Relaxed structures from a DFT study of interstitial F at the threading edge (a-type) dislocation in GaN (P63mc)

They can include metastable forms and reference structures, such as a clean host or a free molecule. Learned potentials proposed many of the starting structures, and made any amorphous part.

The defect in the perfect supercell (FGa336N336, charge +1), relaxed in r2SCAN:
673
Lattice="17.5099 -19.2996 0 20.6935 19.2996 0 0 0 10.3674" pbc="T T T"
Ga 15.937 -14.706 0
Ga 14.321 -11.94 0
Ga 17.512 -11.935 0.001
Ga 33.419 -0.926 0.001
Ga 31.828 1.839 0
Ga 35.031 1.823 0
Ga 33.427 4.596 0.004
F 17.052 -17.192 1.108
N 22.286 -14.703 1.948
N 20.702 -11.942 1.948
N 23.88 -11.946 1.947
N 9.551 -9.191 1.948
N 12.733 -9.188 1.949
N 19.104 -9.187 1.949
N 22.289 -9.187 1.947
N 25.471 -9.189 1.946
N 7.959 -6.434 1.946
N 11.142 -6.432 1.947
N 14.326 -6.432 1.947
N 17.511 -6.431 1.947
N 20.695 -6.431 1.947
N 23.879 -6.431 1.946
N 27.062 -6.433 1.946
N 30.245 -6.435 1.947
N 6.368 -3.677 1.946
N 9.551 -3.676 1.946
N 12.735 -3.675 1.946
N 15.919 -3.675 1.946
N 19.102 -3.675 1.946
N 22.286 -3.675 1.946
N 25.47 -3.675 1.946
N 28.653 -3.677 1.948
N 31.836 -3.679 1.949
N 1.594 -0.919 1.946
N 4.778 -0.92 1.945
N 7.96 -0.919 1.945
N 11.144 -0.919 1.945
N 14.327 -0.919 1.945
N 17.511 -0.919 1.945
N 20.694 -0.919 1.946
N 23.877 -0.919 1.946
N 27.06 -0.919 1.948
N 3.184 1.836 1.946
N 6.374 1.841 1.944
N 9.554 1.839 1.945
N 12.736 1.838 1.945
N 15.919 1.838 1.945
N 19.102 1.838 1.945
N 22.285 1.838 1.946
N 25.468 1.838 1.947
N 28.651 1.839 1.949
N 7.961 4.596 1.946
N 11.144 4.595 1.945
N 14.328 4.594 1.945
N 17.511 4.594 1.945
N 20.694 4.594 1.945
N 23.878 4.595 1.946
N 27.062 4.595 1.948
N 9.553 7.353 1.946
N 12.736 7.351 1.945
N 15.919 7.35 1.945
N 19.103 7.35 1.945
N 22.286 7.351 1.946
N 25.47 7.351 1.947
N 28.653 7.352 1.948
N 11.144 10.109 1.946
N 14.327 10.107 1.946
N 17.511 10.106 1.946
N 20.694 10.106 1.946
N 23.878 10.107 1.946
N 27.061 10.108 1.947
N 15.918 12.861 1.947
N 19.103 12.862 1.947
N 22.285 12.863 1.946
N 25.47 12.863 1.946
N 17.51 15.613 1.948
N 20.693 15.622 1.948
N 23.878 15.616 1.945
N 15.942 -14.707 1.972
N 19.089 -14.711 1.957
N 11.144 -11.949 1.951
N 14.321 -11.943 1.952
N 17.511 -11.941 1.953
N 15.918 -9.188 1.95
N 30.243 -0.92 1.95
N 33.424 -0.923 1.953
N 36.612 -0.905 1.957
N 31.831 1.841 1.952
N 35.035 1.819 1.972
N 30.246 4.595 1.951
N 33.436 4.591 1.956
N 17.505 -17.459 2.531
Ga 14.329 -15.625 2.591
Ga 20.702 -15.617 2.584
Ga 12.731 -12.864 2.593
Ga 22.294 -12.86 2.588
Ga 15.911 -12.842 2.588
Ga 19.113 -12.841 2.582
Ga 11.142 -10.108 2.588
Ga 14.324 -10.099 2.589
Ga 17.511 -10.097 2.591
Ga 20.699 -10.097 2.587
Ga 23.881 -10.105 2.586
Ga 27.063 -10.108 2.585
Ga 9.552 -7.352 2.586
Ga 25.47 -7.35 2.585
Ga 28.652 -7.354 2.585
Ga 12.734 -7.348 2.586
Ga 15.919 -7.346 2.587
Ga 19.103 -7.345 2.586
Ga 22.288 -7.346 2.586
Ga 4.782 -4.604 2.584
Ga 7.963 -4.598 2.584
Ga 11.145 -4.594 2.585
Ga 14.328 -4.592 2.585
Ga 17.511 -4.591 2.585
Ga 20.694 -4.591 2.585
Ga 23.877 -4.593 2.585
Ga 27.059 -4.596 2.586
Ga 30.24 -4.599 2.587
Ga 3.2 -1.858 2.58
Ga 35.003 -1.86 2.582
Ga 6.376 -1.843 2.584
Ga 9.556 -1.839 2.584
Ga 12.737 -1.837 2.584
Ga 15.92 -1.836 2.584
Ga 19.102 -1.836 2.584
Ga 22.285 -1.837 2.585
Ga 25.467 -1.838 2.586
Ga 28.648 -1.84 2.587
Ga 31.827 -1.845 2.591
Ga 4.801 0.915 2.58
Ga 7.97 0.918 2.584
Ga 11.148 0.919 2.584
Ga 14.329 0.919 2.583
Ga 17.511 0.919 2.584
Ga 20.693 0.919 2.584
Ga 23.875 0.919 2.585
Ga 27.056 0.918 2.587
Ga 30.234 0.917 2.589
Ga 33.404 0.914 2.588
Ga 6.376 3.68 2.586
Ga 9.556 3.677 2.584
Ga 12.738 3.676 2.583
Ga 15.92 3.675 2.583
Ga 19.102 3.675 2.584
Ga 22.285 3.675 2.584
Ga 25.468 3.676 2.586
Ga 28.65 3.676 2.588
Ga 31.833 3.678 2.593
Ga 7.965 6.436 2.585
Ga 11.146 6.433 2.584
Ga 14.328 6.431 2.584
Ga 17.511 6.431 2.584
Ga 20.694 6.431 2.584
Ga 23.877 6.431 2.585
Ga 27.06 6.433 2.586
Ga 30.242 6.434 2.589
Ga 12.735 9.188 2.584
Ga 15.918 9.186 2.584
Ga 19.102 9.186 2.584
Ga 22.286 9.186 2.585
Ga 25.47 9.188 2.585
Ga 28.653 9.19 2.586
Ga 14.324 11.942 2.585
Ga 17.509 11.941 2.585
Ga 20.694 11.94 2.585
Ga 23.879 11.942 2.585
Ga 27.063 11.944 2.585
Ga 15.911 14.694 2.587
Ga 19.101 14.693 2.588
Ga 22.286 14.695 2.586
Ga 20.692 17.451 2.585
Ga 1.694 0.86 2.655
Ga 17.522 -15.475 2.768
Ga 36.49 0.835 2.767
N 14.32 -15.62 4.542
N 20.7 -15.616 4.534
N 12.734 -12.863 4.546
N 22.288 -12.862 4.541
N 15.914 -12.848 4.541
N 19.108 -12.848 4.535
N 11.143 -10.108 4.541
N 14.325 -10.1 4.542
N 17.511 -10.103 4.544
N 20.697 -10.1 4.54
N 23.879 -10.106 4.538
N 27.062 -10.109 4.538
N 9.552 -7.352 4.539
N 25.469 -7.351 4.538
N 28.652 -7.354 4.538
N 12.734 -7.348 4.539
N 15.919 -7.348 4.54
N 19.103 -7.348 4.539
N 22.287 -7.348 4.538
N 4.778 -4.598 4.537
N 7.96 -4.595 4.537
N 11.143 -4.594 4.538
N 14.327 -4.593 4.538
N 17.511 -4.593 4.538
N 20.694 -4.593 4.538
N 23.878 -4.593 4.538
N 27.06 -4.596 4.538
N 30.242 -4.598 4.539
N 35.007 -1.852 4.535
N 3.187 -1.842 4.532
N 6.368 -1.839 4.538
N 9.552 -1.838 4.537
N 12.735 -1.837 4.537
N 15.919 -1.837 4.537
N 19.102 -1.837 4.537
N 22.285 -1.837 4.538
N 25.468 -1.838 4.538
N 28.65 -1.84 4.54
N 31.832 -1.842 4.544
N 4.781 0.918 4.532
N 7.963 0.918 4.537
N 11.145 0.919 4.537
N 14.328 0.919 4.537
N 17.511 0.919 4.537
N 20.694 0.919 4.537
N 23.876 0.919 4.538
N 27.058 0.918 4.539
N 30.236 0.917 4.542
N 33.41 0.914 4.541
N 6.372 3.677 4.538
N 9.553 3.676 4.537
N 12.736 3.676 4.537
N 15.919 3.676 4.537
N 19.102 3.676 4.537
N 22.286 3.676 4.537
N 25.469 3.676 4.539
N 28.651 3.676 4.541
N 31.833 3.676 4.546
N 7.961 6.434 4.538
N 11.144 6.432 4.537
N 14.327 6.432 4.537
N 17.511 6.432 4.537
N 20.694 6.432 4.537
N 23.878 6.432 4.538
N 27.061 6.433 4.539
N 30.244 6.433 4.542
N 12.734 9.188 4.537
N 15.918 9.188 4.537
N 19.102 9.188 4.537
N 22.286 9.188 4.538
N 25.47 9.189 4.538
N 28.654 9.19 4.539
N 14.324 11.943 4.538
N 17.509 11.944 4.538
N 20.694 11.944 4.538
N 23.879 11.945 4.538
N 27.063 11.946 4.538
N 15.912 14.696 4.54
N 19.1 14.699 4.541
N 22.287 14.7 4.539
N 20.691 17.452 4.534
N 1.593 0.918 4.598
N 17.511 -15.577 4.685
N 36.572 0.895 4.684
Ga 17.499 -17.455 5.234
Ga 15.871 -14.663 5.205
Ga 19.149 -14.661 5.202
Ga 22.302 -14.695 5.179
Ga 11.137 -11.942 5.182
Ga 14.317 -11.93 5.185
Ga 17.511 -11.934 5.184
Ga 20.705 -11.929 5.18
Ga 23.885 -11.941 5.178
Ga 9.549 -9.189 5.178
Ga 12.73 -9.182 5.18
Ga 15.917 -9.181 5.181
Ga 19.105 -9.181 5.18
Ga 22.292 -9.181 5.178
Ga 25.473 -9.187 5.177
Ga 7.96 -6.434 5.177
Ga 11.142 -6.43 5.177
Ga 14.326 -6.428 5.178
Ga 17.511 -6.427 5.178
Ga 20.696 -6.428 5.178
Ga 23.88 -6.429 5.177
Ga 27.061 -6.433 5.177
Ga 30.243 -6.437 5.177
Ga 6.371 -3.68 5.176
Ga 9.553 -3.676 5.176
Ga 12.736 -3.674 5.176
Ga 15.919 -3.673 5.176
Ga 19.103 -3.673 5.177
Ga 22.286 -3.674 5.177
Ga 25.468 -3.675 5.177
Ga 28.649 -3.678 5.178
Ga 31.83 -3.683 5.18
Ga 1.592 -0.954 5.178
Ga 36.598 -0.981 5.202
Ga 4.782 -0.923 5.176
Ga 7.965 -0.92 5.176
Ga 11.146 -0.919 5.176
Ga 14.328 -0.918 5.176
Ga 17.511 -0.918 5.176
Ga 20.694 -0.918 5.176
Ga 23.876 -0.918 5.177
Ga 27.057 -0.919 5.178
Ga 30.237 -0.922 5.181
Ga 33.418 -0.926 5.184
Ga 6.38 1.84 5.176
Ga 9.558 1.839 5.176
Ga 12.738 1.838 5.175
Ga 15.92 1.838 5.175
Ga 19.102 1.838 5.176
Ga 22.284 1.838 5.176
Ga 25.465 1.838 5.178
Ga 28.644 1.838 5.18
Ga 31.817 1.837 5.185
Ga 3.214 1.856 5.178
Ga 34.961 1.858 5.205
Ga 7.968 4.598 5.177
Ga 11.148 4.595 5.176
Ga 14.329 4.594 5.175
Ga 17.511 4.594 5.176
Ga 20.694 4.593 5.176
Ga 23.876 4.594 5.177
Ga 27.057 4.595 5.178
Ga 30.237 4.597 5.182
Ga 33.414 4.603 5.187
Ga 15.919 7.349 5.176
Ga 19.102 7.349 5.176
Ga 22.285 7.349 5.176
Ga 9.556 7.354 5.176
Ga 12.737 7.351 5.176
Ga 25.468 7.35 5.177
Ga 28.65 7.353 5.179
Ga 11.144 10.108 5.176
Ga 14.326 10.104 5.176
Ga 17.51 10.103 5.176
Ga 20.694 10.103 5.176
Ga 23.878 10.104 5.177
Ga 27.061 10.107 5.177
Ga 15.914 12.856 5.178
Ga 19.101 12.855 5.178
Ga 22.287 12.856 5.177
Ga 25.471 12.86 5.176
Ga 17.5 15.605 5.18
Ga 20.694 15.604 5.179
Ga 23.882 15.612 5.176
N 15.875 -14.671 7.135
N 19.148 -14.668 7.13
N 22.295 -14.7 7.133
N 11.14 -11.945 7.135
N 14.319 -11.935 7.138
N 17.511 -11.945 7.139
N 20.703 -11.934 7.133
N 23.883 -11.944 7.131
N 9.55 -9.19 7.132
N 12.731 -9.185 7.133
N 15.918 -9.186 7.134
N 19.104 -9.186 7.133
N 22.291 -9.184 7.131
N 25.472 -9.188 7.13
N 7.959 -6.434 7.13
N 11.142 -6.431 7.13
N 14.326 -6.431 7.131
N 17.511 -6.431 7.131
N 20.695 -6.431 7.131
N 23.88 -6.43 7.13
N 27.062 -6.433 7.13
N 30.244 -6.435 7.13
N 6.368 -3.678 7.129
N 9.551 -3.676 7.129
N 12.735 -3.675 7.129
N 15.919 -3.675 7.13
N 19.102 -3.675 7.13
N 22.286 -3.675 7.13
N 25.47 -3.675 7.13
N 28.652 -3.677 7.131
N 31.835 -3.68 7.133
N 1.596 -0.957 7.121
N 36.603 -0.977 7.13
N 4.776 -0.919 7.13
N 7.961 -0.919 7.129
N 11.144 -0.919 7.129
N 14.327 -0.919 7.129
N 17.511 -0.919 7.129
N 20.694 -0.919 7.129
N 23.877 -0.919 7.13
N 27.06 -0.919 7.131
N 30.242 -0.92 7.134
N 33.427 -0.921 7.139
N 6.378 1.84 7.129
N 9.556 1.839 7.128
N 12.737 1.838 7.128
N 15.919 1.838 7.128
N 19.102 1.838 7.129
N 22.285 1.838 7.129
N 25.467 1.838 7.131
N 28.647 1.839 7.133
N 31.823 1.838 7.138
N 3.218 1.853 7.121
N 34.97 1.859 7.136
N 7.965 4.597 7.13
N 11.146 4.595 7.129
N 14.328 4.594 7.128
N 17.511 4.594 7.128
N 20.694 4.594 7.129
N 23.877 4.594 7.13
N 27.06 4.595 7.132
N 30.241 4.596 7.135
N 33.422 4.599 7.142
N 15.919 7.35 7.129
N 19.103 7.35 7.129
N 9.554 7.353 7.129
N 12.736 7.351 7.129
N 22.286 7.35 7.129
N 25.469 7.351 7.13
N 28.652 7.352 7.132
N 11.144 10.109 7.13
N 14.326 10.106 7.129
N 17.51 10.105 7.13
N 20.694 10.105 7.13
N 23.878 10.106 7.13
N 27.061 10.107 7.13
N 15.916 12.858 7.131
N 19.102 12.859 7.131
N 22.286 12.86 7.13
N 25.471 12.861 7.129
N 17.504 15.608 7.133
N 20.695 15.612 7.133
N 23.881 15.613 7.129
N 17.511 -17.462 7.218
Ga 17.513 -15.512 7.662
Ga 1.678 0.87 7.687
Ga 36.517 0.861 7.663
Ga 14.309 -15.613 7.798
Ga 20.715 -15.611 7.782
Ga 12.728 -12.859 7.776
Ga 22.295 -12.857 7.77
Ga 15.907 -12.836 7.789
Ga 19.116 -12.833 7.786
Ga 11.141 -10.105 7.772
Ga 14.322 -10.095 7.774
Ga 17.511 -10.097 7.772
Ga 20.701 -10.094 7.772
Ga 23.882 -10.103 7.769
Ga 27.063 -10.108 7.768
Ga 9.552 -7.351 7.769
Ga 28.652 -7.354 7.769
Ga 12.734 -7.346 7.771
Ga 15.919 -7.345 7.771
Ga 19.103 -7.344 7.77
Ga 22.289 -7.345 7.769
Ga 25.47 -7.35 7.769
Ga 4.783 -4.606 7.768
Ga 7.963 -4.597 7.768
Ga 11.145 -4.593 7.769
Ga 14.328 -4.592 7.769
Ga 17.511 -4.591 7.769
Ga 20.694 -4.591 7.769
Ga 23.878 -4.592 7.769
Ga 27.059 -4.596 7.769
Ga 30.24 -4.599 7.77
Ga 3.201 -1.861 7.772
Ga 34.999 -1.867 7.786
Ga 6.376 -1.843 7.767
Ga 9.556 -1.839 7.768
Ga 12.737 -1.837 7.768
Ga 15.92 -1.836 7.768
Ga 19.102 -1.836 7.768
Ga 22.285 -1.837 7.768
Ga 25.467 -1.838 7.769
Ga 28.647 -1.841 7.771
Ga 31.827 -1.845 7.772
Ga 4.804 0.916 7.772
Ga 7.972 0.918 7.768
Ga 11.149 0.919 7.767
Ga 14.33 0.919 7.767
Ga 17.511 0.919 7.768
Ga 20.693 0.919 7.768
Ga 23.875 0.919 7.769
Ga 27.055 0.918 7.771
Ga 30.23 0.917 7.775
Ga 33.396 0.914 7.789
Ga 6.38 3.68 7.769
Ga 9.558 3.677 7.768
Ga 12.738 3.676 7.767
Ga 15.92 3.675 7.767
Ga 19.102 3.675 7.768
Ga 22.285 3.675 7.768
Ga 25.467 3.675 7.769
Ga 28.647 3.676 7.772
Ga 31.826 3.678 7.776
Ga 7.966 6.436 7.769
Ga 11.146 6.433 7.768
Ga 14.328 6.431 7.768
Ga 17.511 6.431 7.768
Ga 20.694 6.43 7.768
Ga 23.877 6.431 7.769
Ga 27.059 6.433 7.77
Ga 30.241 6.435 7.773
Ga 12.735 9.188 7.768
Ga 15.918 9.186 7.768
Ga 19.102 9.185 7.768
Ga 22.286 9.186 7.768
Ga 25.47 9.187 7.769
Ga 28.652 9.19 7.77
Ga 14.323 11.941 7.769
Ga 17.508 11.939 7.769
Ga 20.694 11.939 7.769
Ga 23.88 11.94 7.769
Ga 27.064 11.943 7.769
Ga 15.909 14.69 7.772
Ga 19.099 14.691 7.77
Ga 22.289 14.691 7.769
Ga 20.694 17.437 7.782
Ga 17.514 -17.464 9.636
N 17.521 -15.554 9.599
N 36.557 0.875 9.6
N 20.693 -15.623 9.734
N 12.737 -12.869 9.729
N 15.919 -12.864 9.741
N 19.107 -12.86 9.738
N 22.288 -12.864 9.723
N 11.144 -10.11 9.725
N 14.327 -10.106 9.727
N 17.511 -10.105 9.726
N 20.696 -10.104 9.725
N 23.879 -10.107 9.723
N 27.062 -10.109 9.721
N 9.552 -7.353 9.723
N 12.735 -7.35 9.723
N 25.469 -7.351 9.722
N 28.652 -7.353 9.722
N 15.919 -7.35 9.724
N 19.103 -7.349 9.723
N 22.287 -7.349 9.722
N 4.778 -4.598 9.721
N 7.961 -4.596 9.721
N 11.144 -4.594 9.722
N 14.327 -4.594 9.722
N 17.511 -4.593 9.722
N 20.694 -4.593 9.722
N 23.878 -4.594 9.722
N 27.06 -4.595 9.722
N 30.243 -4.597 9.723
N 3.186 -1.842 9.725
N 6.37 -1.839 9.72
N 9.552 -1.838 9.721
N 12.736 -1.838 9.721
N 15.919 -1.837 9.721
N 19.102 -1.837 9.721
N 22.286 -1.837 9.721
N 25.469 -1.838 9.722
N 28.651 -1.839 9.724
N 31.834 -1.841 9.726
N 35.017 -1.845 9.738
N 1.636 0.893 9.662
N 4.78 0.919 9.725
N 7.963 0.918 9.721
N 11.145 0.919 9.72
N 14.328 0.919 9.72
N 17.511 0.919 9.72
N 20.694 0.919 9.721
N 23.877 0.919 9.722
N 27.06 0.919 9.724
N 30.243 0.918 9.727
N 33.427 0.918 9.741
N 6.369 3.677 9.722
N 9.553 3.676 9.721
N 12.736 3.676 9.72
N 15.919 3.675 9.72
N 19.103 3.676 9.72
N 22.286 3.676 9.721
N 25.47 3.676 9.723
N 28.654 3.676 9.725
N 31.84 3.676 9.73
N 7.961 6.434 9.722
N 11.144 6.433 9.721
N 14.327 6.432 9.72
N 17.511 6.432 9.72
N 20.695 6.432 9.721
N 23.878 6.432 9.722
N 27.062 6.433 9.723
N 30.246 6.433 9.726
N 12.734 9.189 9.721
N 15.918 9.188 9.721
N 19.102 9.188 9.721
N 22.286 9.188 9.721
N 25.47 9.189 9.722
N 28.654 9.189 9.723
N 14.325 11.944 9.722
N 17.51 11.944 9.722
N 20.694 11.944 9.722
N 23.878 11.945 9.722
N 27.063 11.946 9.722
N 15.915 14.699 9.725
N 19.102 14.7 9.723
N 22.286 14.702 9.723
N 20.693 17.461 9.734
N 14.34 -15.631 9.752
Ga 19.097 -14.703 10.355
Ga 22.296 -14.697 10.363
Ga 11.141 -11.946 10.365
Ga 20.704 -11.937 10.364
Ga 23.884 -11.943 10.361
Ga 9.55 -9.19 10.362
Ga 12.732 -9.186 10.364
Ga 15.918 -9.183 10.364
Ga 19.104 -9.183 10.363
Ga 22.29 -9.183 10.362
Ga 25.472 -9.188 10.361
Ga 7.961 -6.435 10.36
Ga 11.143 -6.431 10.361
Ga 14.327 -6.429 10.362
Ga 17.511 -6.428 10.362
Ga 20.695 -6.428 10.361
Ga 23.879 -6.43 10.361
Ga 27.061 -6.433 10.361
Ga 30.243 -6.437 10.361
Ga 6.371 -3.68 10.359
Ga 9.554 -3.676 10.36
Ga 12.736 -3.675 10.36
Ga 15.919 -3.674 10.36
Ga 19.103 -3.673 10.36
Ga 22.286 -3.674 10.36
Ga 25.469 -3.675 10.361
Ga 28.65 -3.678 10.362
Ga 31.832 -3.682 10.363
Ga 1.594 -0.93 10.356
Ga 4.784 -0.924 10.359
Ga 7.965 -0.92 10.359
Ga 11.146 -0.919 10.359
Ga 14.329 -0.918 10.359
Ga 17.511 -0.918 10.359
Ga 20.694 -0.918 10.36
Ga 23.876 -0.918 10.361
Ga 27.058 -0.919 10.362
Ga 30.239 -0.921 10.364
Ga 36.608 -0.916 10.355
Ga 3.194 1.841 10.356
Ga 6.379 1.841 10.359
Ga 9.558 1.839 10.359
Ga 12.738 1.838 10.359
Ga 15.92 1.838 10.359
Ga 19.102 1.838 10.359
Ga 22.285 1.838 10.36
Ga 25.466 1.838 10.361
Ga 28.647 1.838 10.364
Ga 7.966 4.598 10.36
Ga 11.147 4.595 10.359
Ga 14.329 4.594 10.359
Ga 17.511 4.594 10.359
Ga 20.694 4.593 10.36
Ga 23.877 4.594 10.36
Ga 27.059 4.595 10.362
Ga 30.242 4.596 10.365
Ga 15.919 7.349 10.359
Ga 19.102 7.349 10.36
Ga 22.286 7.349 10.36
Ga 9.556 7.354 10.36
Ga 12.737 7.351 10.36
Ga 25.469 7.35 10.361
Ga 28.651 7.352 10.363
Ga 11.144 10.109 10.36
Ga 14.326 10.105 10.36
Ga 17.51 10.104 10.36
Ga 20.694 10.103 10.36
Ga 23.878 10.105 10.36
Ga 27.061 10.107 10.361
Ga 15.916 12.858 10.361
Ga 19.101 12.857 10.361
Ga 22.286 12.858 10.36
Ga 25.471 12.86 10.36
Ga 17.506 15.609 10.364
Ga 20.693 15.61 10.363
Ga 23.881 15.612 10.359
